Relaxed structures from a DFT study of the gas-phase reaction Si(CH3)3(OCH3) + cyclo[OSiH2OSiH2OSiH2OSiH2] → Si(CH3)3(OSiH2OSiH2OSiH2OSiH2OCH3); second reactant: a molecular model of a siloxane ring of four Si, surface modeled: silica

They can include metastable forms and fragments. Learned potentials proposed many of the starting structures.

A free molecule (4 C, 20 H, 5 O and 5 Si atoms, singlet), relaxed in ωB97X-D3(BJ):
34
pbc="F F F"
C -0.988 3.291 -1.53
H -1.703 4.047 -1.164
H -0.013 3.774 -1.692
H -1.347 2.893 -2.494
O -0.813 2.249 -0.584
Si -2.054 1.507 0.201
H -2.658 0.409 -0.58
H -3.083 2.541 0.498
O -1.433 0.919 1.59
Si -0.161 1.362 2.519
H -0.373 2.75 3.001
H -0.085 0.4 3.639
O 1.243 1.289 1.701
Si 2.101 1.986 0.495
H 3.52 1.986 0.915
H 1.631 3.374 0.274
O 2.009 1.123 -0.879
Si 1.049 0.155 -1.777
H 0.313 0.953 -2.781
H 1.956 -0.797 -2.467
O -0.009 -0.68 -0.863
Si 0.049 -2.167 -0.118
C -1.553 -2.41 0.797
H -1.685 -1.653 1.584
H -2.411 -2.34 0.109
H -1.574 -3.407 1.266
C 0.245 -3.479 -1.432
H -0.591 -3.447 -2.149
H 0.263 -4.484 -0.978
H 1.183 -3.347 -1.995
C 1.509 -2.194 1.042
H 1.416 -1.422 1.82
H 2.447 -2.007 0.494
H 1.598 -3.175 1.537
